Relaxed crystal structures

MoAsTe2 (P-3m1), relaxed in r2SCAN+rVV10:
{"group": "P-3m1", "cell": {"a": 3.55, "c": 18.764}, "sites": [["As", "2d", "1/3", "2/3", 0.0367], ["Te", "2d", "2/3", "1/3", 0.2157], ["Mo", "2d", "1/3", "2/3", 0.3113], ["Te", "2d", "2/3", "1/3", 0.4067]]}

CuAsSe2 (Pnma), relaxed in r2SCAN+rVV10:
{"group": "Pnma", "cell": {"a": 6.181, "b": 3.815, "c": 14.758}, "sites": [["Cu", "4c", 0.7608, 0.75, 0.173], ["As", "4c", 0.2503, 0.25, 0.0669], ["Se", "4c", 0.6336, 0.25, 0.0927], ["Se", "4c", 0.1434, 0.75, 0.1732]]}

CuAsS2 (Pnma), relaxed in r2SCAN+rVV10:
{"group": "Pnma", "cell": {"a": 5.885, "b": 3.595, "c": 14.305}, "sites": [["Cu", "4c", 0.7552, 0.75, 0.1765], ["As", "4c", 0.2477, 0.25, 0.0702], ["S", "4c", 0.6208, 0.25, 0.0969], ["S", "4c", 0.1365, 0.75, 0.1735]]}

MoAsSe2 (P3), relaxed in r2SCAN+rVV10:
{"group": "P3", "cell": {"a": 6.526, "c": 29.876}, "sites": [["Mo", "1b", "1/3", "2/3", 0], ["Mo", "3d", 0.833, 0.6661, 0], ["Se", "1c", "2/3", "1/3", 0.0562], ["Se", "3d", 0.1676, 0.3332, 0.0559], ["Se", "1c", "2/3", "1/3", 0.9438], ["Se", "3d", 0.1656, 0.3332, 0.9441], ["As", "3d", 0.3348, 0.0023, 0.1727], ["As", "3d", 0.6652, -0.0023, 0.217], ["Se", "1b", "1/3", "2/3", 0.3333], ["Se", "3d", 0.8315, 0.6667, 0.3336], ["Mo", "1c", "2/3", "1/3", 0.3895], ["Mo", "3d", 0.1678, 0.3336, 0.3895], ["Se", "1b", "1/3", "2/3", 0.4455], ["Se", "3d", 0.8326, 0.6668, 0.4455], ["Se", "1c", "2/3", "1/3", 0.5541], ["Se", "3d", 0.1674, 0.3332, 0.5541], ["Mo", "1b", "1/3", "2/3", 0.61], ["Mo", "3d", 0.8322, 0.6664, 0.6101], ["Se", "1c", "2/3", "1/3", 0.6663], ["Se", "3d", 0.1684, 0.3333, 0.6659], ["As", "3d", 0.334, 0.0006, 0.7828], ["As", "3d", 0.6666, 0.0006, 0.8271]]}

TlAsSe2 (Cc), relaxed in r2SCAN+rVV10:
{"group": "Cc", "cell": {"a": 13.449, "b": 5.887, "c": 5.855, "beta": 99.15}, "sites": [["As", "4a", 0, 0.2105, 0], ["Se", "4a", 0.9702, 0.8027, 1.0717], ["Se", "4a", 0.1738, 0.247, 0.098], ["Tl", "4a", 0.2568, 0.7479, 0.1386]]}

LiAsSe2 (P21/c), relaxed in r2SCAN+rVV10:
{"group": "P2_1/c", "cell": {"a": 5.581, "b": 5.52, "c": 11.352, "beta": 93.63}, "sites": [["As", "4e", 0.2075, 0.2744, 0.2918], ["Se", "4e", 0.7703, 0.2239, 0.2495], ["Se", "4e", 0.2502, 0.2595, 0.497], ["Li", "4e", 0.7453, 0.2353, 0.4997]]}

LiAsTe2 (R-3), relaxed in r2SCAN:
{"group": "R-3", "cell": {"a": 15.518, "c": 10.473}, "sites": [["Li", "18f", -0.0095, 0.4038, 0.1834], ["As", "18f", 0.0474, 0.8794, 0.806], ["Te", "18f", 0.0148, 0.5783, 0.3247], ["Te", "18f", 0.046, 0.8792, 0.3156]]}

WAsS2 (P3), relaxed in r2SCAN+rVV10:
{"group": "P3", "cell": {"a": 6.31, "c": 29.152}, "sites": [["W", "1b", "1/3", "2/3", 0], ["W", "3d", 0.8335, 0.6671, 0], ["S", "1c", "2/3", "1/3", 0.0535], ["S", "3d", 0.1668, 0.3335, 0.0539], ["S", "1c", "2/3", "1/3", 0.9466], ["S", "3d", 0.1667, 0.3335, 0.9461], ["As", "1a", 0, 0, 0.1732], ["As", "1b", "1/3", "2/3", 0.1715], ["As", "1c", "2/3", "1/3", 0.1748], ["As", "3d", 0.6627, -0.007, 0.2195], ["S", "1b", "1/3", "2/3", 0.3378], ["S", "3d", 0.8321, 0.6667, 0.3381], ["W", "1c", "2/3", "1/3", 0.3918], ["W", "3d", 0.1673, 0.3335, 0.3918], ["S", "1b", "1/3", "2/3", 0.4456], ["S", "3d", 0.8329, 0.6667, 0.4456], ["S", "1c", "2/3", "1/3", 0.5529], ["S", "3d", 0.1671, 0.3333, 0.5528], ["W", "1b", "1/3", "2/3", 0.6066], ["W", "3d", 0.8328, 0.6666, 0.6066], ["S", "1c", "2/3", "1/3", 0.6606], ["S", "3d", 0.1678, 0.3333, 0.6603], ["As", "3d", 0.3345, 0.0015, 0.7797], ["As", "1a", 0, 0, 0.8261], ["As", "1b", "1/3", "2/3", 0.826], ["As", "1c", "2/3", "1/3", 0.8263]]}

LiAsSe2 (Pm), relaxed in r2SCAN+rVV10:
{"group": "Pm", "cell": {"a": 3.984, "b": 3.78, "c": 5.727, "beta": 85.44}, "sites": [["As", "1a", 0, 0, 0], ["Se", "1b", 0.4109, 0.5, 0.9131], ["Se", "1a", 0.9249, 0, 0.4071], ["Li", "1b", 0.4297, 0.5, 0.4341]]}

Zn2AsP (P212121), relaxed in r2SCAN+rVV10:
{"group": "P2_12_12_1", "cell": {"a": 5.52, "b": 7.077, "c": 7.395}, "sites": [["Zn", "4a", 0.479, 0.1105, 0.8673], ["Zn", "4a", 0.5449, 0.8774, 0.137], ["As", "4a", 0.1381, 0.0701, 0.0965], ["P", "4a", 0.8689, 0.9276, 0.8998]]}

Be2AsP (P212121), relaxed in r2SCAN:
{"group": "P2_12_12_1", "cell": {"a": 5.096, "b": 6.531, "c": 6.903}, "sites": [["Be", "4a", 0.4995, 0.0943, 0.87], ["Be", "4a", 0.5261, 0.8935, 0.1333], ["As", "4a", 0.1472, 0.0793, 0.1033], ["P", "4a", 0.8612, 0.919, 0.8962]]}

Cd2AsP (P212121), relaxed in r2SCAN:
{"group": "P2_12_12_1", "cell": {"a": 5.923, "b": 7.72, "c": 7.96}, "sites": [["Cd", "4a", 0.4668, 0.1268, 0.8624], ["Cd", "4a", 0.5523, 0.8654, 0.1407], ["As", "4a", 0.1322, 0.0604, 0.0897], ["P", "4a", 0.8729, 0.9357, 0.9053]]}

Zn2AsP (Pca21), relaxed in r2SCAN+rVV10:
{"group": "Pca2_1", "cell": {"a": 7.393, "b": 7.079, "c": 5.516}, "sites": [["Zn", "4a", 0.8602, 0.8572, 0.467], ["Zn", "4a", 0.13, 0.6236, 0.5355], ["As", "4a", 0.1007, 0.8217, 0.1312], ["P", "4a", 0.9041, 0.6788, 0.8616]]}

Li2AsP (P21/c), relaxed in r2SCAN:
{"group": "P2_1/c", "cell": {"a": 5.714, "b": 5.084, "c": 10.526, "beta": 117.82}, "sites": [["Li", "4e", 0.2075, 0.3934, 0.3162], ["Li", "4e", 0.2447, 0.6521, 0.0322], ["P", "4e", 0.3101, 0.8966, 0.2947], ["As", "4e", 0.2966, 0.1519, 0.1058]]}

Ge2AsP (P63mc), relaxed in r2SCAN+rVV10:
{"group": "P6_3mc", "cell": {"a": 3.686, "c": 15.764}, "sites": [["Ge", "2b", "1/3", "2/3", 0.171], ["Ge", "2b", "1/3", "2/3", 0.3268], ["P", "2b", "2/3", "1/3", 0.1057], ["As", "2b", "2/3", "1/3", 0.3997]]}

Mg2AsP (P212121), relaxed in r2SCAN:
{"group": "P2_12_12_1", "cell": {"a": 5.696, "b": 7.721, "c": 7.756}, "sites": [["Mg", "4a", 0.4797, 0.1288, 0.8596], ["Mg", "4a", 0.5342, 0.8617, 0.1436], ["As", "4a", 0.1465, 0.0594, 0.0906], ["P", "4a", 0.8553, 0.9395, 0.9075]]}

AgAsSe2 (R-3), relaxed in r2SCAN+rVV10:
{"group": "R-3", "cell": {"a": 14.505, "c": 9.431}, "sites": [["Ag", "18f", 0.0003, 0.4164, 0.1752], ["As", "18f", 0.0458, 0.8819, 0.8099], ["Se", "18f", 0.0201, 0.5808, 0.3291], ["Se", "18f", 0.0442, 0.8817, 0.3193]]}
